Relaxed structures: Fd-3m ZnGa2O4(110) on Pmc21 ScAlN2(010) [wurtzite (10-10)]

1 cell of ZnGa2O4(110) on 3 of ScAlN2(010), with [1-10] along [10-1]; the film is strained by +2.7% and −2.2% in the plane and +0.1% along its normal. The learned potential PET-MAD placed the film on the substrate, for up to three pairs of terminations. DFT then relaxed up to 6 Å on each side of the interface, with the rest of the substrate held and the rest of the film rigid, and the same atoms of each slab alone.

The interface (24 Al, 28 Ga, 48 N, 56 O, 24 Sc and 14 Zn atoms), relaxed in r2SCAN+rVV10:
194
Lattice="3.3217 4.9339 0 -6.6435 4.9339 0 0 0 57.6" pbc="T T F"
N -3.328 2.862 6.977
N -0.006 2.862 6.977
Sc -3.328 4.903 6.952
Sc -0.006 4.903 6.952
N -3.328 7.796 6.977
Sc -3.328 9.837 6.952
Al -1.668 2.433 7.814
Al -4.989 7.366 7.814
Al -1.668 7.366 7.814
N -4.989 5.445 7.959
N -1.667 5.445 7.959
N 1.654 5.445 7.959
N -1.666 2.97 9.628
N 1.655 2.97 9.628
N -1.666 7.904 9.628
Al -4.988 4.844 9.748
Al -1.666 4.844 9.748
Al 1.656 4.844 9.748
N -0.005 0.309 10.653
Sc -3.325 2.473 10.7
Sc -0.004 2.473 10.7
N -3.326 5.243 10.653
N -0.005 5.243 10.653
Sc -3.325 7.407 10.7
Sc 0 0.003 12.769
N -3.322 2.775 12.817
N 0 2.775 12.817
Sc -3.322 4.937 12.769
Sc 0 4.937 12.769
N -3.322 7.709 12.817
Al -1.661 2.375 13.745
Al -4.983 7.309 13.745
Al -1.661 7.309 13.745
N -4.983 5.431 13.863
N -1.661 5.431 13.863
N 1.661 5.431 13.863
N -1.661 2.964 15.516
N 1.661 2.964 15.516
N -1.661 7.897 15.516
Al -4.983 4.842 15.634
Al -1.661 4.842 15.634
Al 1.661 4.842 15.634
N 0 0.308 16.562
Sc -3.322 2.47 16.61
Sc 0 2.47 16.61
N -3.322 5.242 16.562
N 0 5.242 16.562
Sc -3.322 7.404 16.61
Sc 0 0.003 18.685
N -3.322 2.775 18.733
N 0 2.775 18.733
Sc -3.322 4.937 18.685
Sc 0 4.937 18.685
N -3.322 7.709 18.733
Al -1.661 2.375 19.66
Al -4.983 7.309 19.66
Al -1.661 7.309 19.66
N -4.983 5.431 19.779
N -1.661 5.431 19.779
N 1.661 5.431 19.779
N -1.661 2.964 21.431
N 1.661 2.964 21.431
N -1.661 7.897 21.431
Al -4.983 4.842 21.55
Al -1.661 4.842 21.55
Al 1.661 4.842 21.55
N 0 0.308 22.477
Sc -3.322 2.47 22.525
Sc 0 2.47 22.525
N -3.322 5.242 22.477
N 0 5.242 22.477
Sc -3.322 7.404 22.525
N -3.308 2.799 24.627
N -0.01 2.754 24.629
Sc -3.291 4.949 24.586
Sc 0.001 4.91 24.575
Sc 3.306 4.943 24.603
N -3.315 7.722 24.671
Al -1.672 2.363 25.56
N -4.967 5.439 25.624
Al -5.003 7.314 25.572
Al -1.622 7.319 25.579
N -1.615 5.442 25.679
N 1.615 5.411 25.703
N -1.607 2.96 27.31
N 1.528 2.935 27.378
Al -4.949 4.847 27.374
Al -1.581 4.875 27.441
N -1.561 7.89 27.357
Al 1.583 4.833 27.487
N 0 0.149 28.229
N -3.262 5.268 28.204
Sc -3.354 7.732 28.376
Sc -0.088 2.21 28.475
Sc -3.238 2.683 28.56
N 0.002 5.395 28.562
O -1.341 3.147 29.961
Ga -3.337 5.236 30.049
O -3.79 7.061 30.292
Ga -0.267 4.745 30.372
O -3.973 3.546 30.502
O -1.836 5.616 31.191
O 1.11 3.928 31.287
Zn -2.186 7.749 31.328
O -0.274 1.081 31.459
Zn 1.357 2.029 31.574
Ga -1.613 2.361 31.601
O 0.616 6.174 32.567
Ga 2.098 4.834 32.657
O -1.242 3.641 32.851
Ga -2.477 4.991 32.936
O -4.199 6.027 32.931
O -2.852 8.596 32.916
O 1.554 3.718 34.242
Ga -5.231 4.894 34.205
Zn -0.111 6.853 34.23
O -0.245 0.976 34.265
Zn -0.227 2.942 34.346
O -3.547 3.901 34.256
O -1.964 6.152 34.328
Ga -3.557 7.388 34.313
O -4.313 6.099 35.6
O -2.797 8.671 35.6
Ga -2.725 4.918 35.738
Ga 2.258 4.918 35.739
O -1.136 3.738 35.876
O 0.669 6.101 35.876
O -0.376 1.16 37.211
Ga -1.894 2.452 37.212
O -3.412 3.743 37.212
O 1.434 3.869 37.212
Ga -0.233 4.92 37.212
O -1.902 5.968 37.211
Zn -5.198 6.808 37.212
Zn -1.912 7.963 37.211
O -1.136 3.737 38.547
O 0.669 6.099 38.547
Ga -2.725 4.918 38.686
Ga 2.258 4.918 38.684
O -4.314 6.101 38.822
O -2.797 8.672 38.823
O -0.242 1.034 40.158
Zn -0.251 3.029 40.158
O 1.571 3.743 40.158
O -3.549 3.869 40.158
Ga -5.216 4.92 40.159
O -2.037 6.094 40.157
Zn -0.216 6.808 40.158
Ga -3.554 7.386 40.158
O -4.313 6.099 41.493
O -2.797 8.671 41.493
Ga -2.725 4.918 41.631
Ga 2.258 4.918 41.632
O -1.136 3.738 41.769
O 0.669 6.101 41.769
O -0.376 1.16 43.104
Ga -1.894 2.452 43.105
O -3.412 3.743 43.104
O 1.434 3.869 43.105
Ga -0.233 4.92 43.105
O -1.902 5.968 43.104
Zn -5.198 6.808 43.104
Zn -1.912 7.963 43.104
O -1.136 3.737 44.44
O 0.669 6.099 44.44
Ga -2.725 4.918 44.578
Ga 2.258 4.918 44.577
O -4.314 6.101 44.715
O -2.797 8.672 44.715
Zn -0.175 2.976 45.983
O 1.586 3.762 46.045
O -3.563 3.85 46.025
Ga -5.232 4.946 46.042
O -2.025 6.125 46.021
Ga -3.6 7.402 46.042
O -0.259 1.016 46.064
Zn -0.174 6.781 46.059
Ga -2.723 4.932 47.422
O -4.287 6.081 47.388
O -2.794 8.679 47.379
O -1.159 3.76 47.51
Ga 2.329 4.919 47.706
O 0.658 6.116 47.778
Zn -1.757 7.797 48.65
Ga -1.727 2.513 48.871
O -3.391 3.636 48.917
Ga -0.193 4.733 48.878
O -1.789 5.94 48.901
O -0.353 1.293 48.959
O 1.397 3.817 48.95
Zn -5.143 6.781 49.266
Ga -2.795 4.933 50.24
O -1.252 3.844 50.276
O -4.096 6.008 50.667

The strained slab of Fd-3m ZnGa2O4(110) alone (28 Ga, 56 O and 14 Zn atoms), relaxed in r2SCAN+rVV10:
98
Lattice="3.3217 4.9339 0 -6.6435 4.9339 0 0 0 34.56" pbc="T T F"
O -4.097 5.999 6.775
O -1.25 3.839 7.16
Ga -2.79 4.933 7.204
Zn -5.125 6.778 8.186
O -0.338 1.296 8.496
O -3.386 3.65 8.532
O 1.406 3.815 8.496
O -1.787 5.939 8.535
Ga -1.718 2.513 8.566
Ga -0.185 4.73 8.556
Zn -1.745 7.792 8.799
Ga 2.334 4.921 9.736
O 0.662 6.119 9.658
O -1.149 3.761 9.925
Ga -2.714 4.934 10.018
O -4.281 6.088 10.053
O -2.784 8.682 10.065
O -0.251 1.018 11.378
O 1.592 3.765 11.396
O -3.554 3.856 11.418
Ga -5.225 4.948 11.4
O -2.017 6.127 11.418
Zn -0.168 6.786 11.38
Ga -3.593 7.405 11.399
Zn -0.172 2.981 11.453
O -4.306 6.103 12.724
O -2.79 8.675 12.724
Ga -2.717 4.923 12.862
Ga 2.265 4.923 12.863
O -1.129 3.742 13
O 0.676 6.105 13
O -0.369 1.164 14.335
Ga -1.887 2.457 14.336
O -3.405 3.748 14.336
O 1.441 3.874 14.336
Ga -0.226 4.924 14.336
O -1.895 5.972 14.335
Zn -5.191 6.812 14.336
Zn -1.905 7.968 14.335
O -1.129 3.742 15.671
O 0.676 6.103 15.671
Ga -2.718 4.923 15.81
Ga 2.265 4.923 15.809
O -4.307 6.105 15.946
O -2.79 8.676 15.946
O -0.235 1.038 17.281
Zn -0.244 3.034 17.281
O 1.578 3.748 17.282
O -3.542 3.874 17.282
Ga -5.209 4.924 17.282
O -2.03 6.098 17.281
Zn -0.209 6.812 17.282
Ga -3.547 7.391 17.282
O -4.306 6.103 18.617
O -2.79 8.675 18.617
Ga -2.717 4.923 18.755
Ga 2.265 4.923 18.756
O -1.129 3.742 18.893
O 0.676 6.105 18.892
O -0.369 1.164 20.228
Ga -1.887 2.457 20.228
O -3.405 3.748 20.228
O 1.441 3.874 20.229
Ga -0.226 4.924 20.229
O -1.895 5.972 20.228
Zn -5.191 6.812 20.228
Zn -1.905 7.968 20.228
O -1.129 3.742 21.564
O 0.676 6.103 21.564
Ga -2.718 4.923 21.702
Ga 2.265 4.923 21.701
O -4.307 6.105 21.839
O -2.79 8.676 21.839
Zn -0.168 2.98 23.107
O -3.556 3.855 23.149
O -2.018 6.129 23.145
O -0.252 1.02 23.188
O 1.593 3.767 23.169
Ga -5.225 4.95 23.166
Zn -0.167 6.785 23.182
Ga -3.593 7.406 23.166
Ga -2.716 4.936 24.546
O -4.28 6.086 24.512
O -2.787 8.683 24.503
O -1.152 3.764 24.634
Ga 2.336 4.924 24.83
O 0.665 6.12 24.901
Zn -1.75 7.801 25.774
Ga -1.72 2.518 25.995
O -3.384 3.64 26.041
Ga -0.186 4.737 26.002
O -1.782 5.944 26.025
O -0.346 1.297 26.082
O 1.404 3.821 26.074
Zn -5.136 6.785 26.389
O -1.245 3.848 27.399
Ga -2.788 4.937 27.364
O -4.089 6.012 27.791
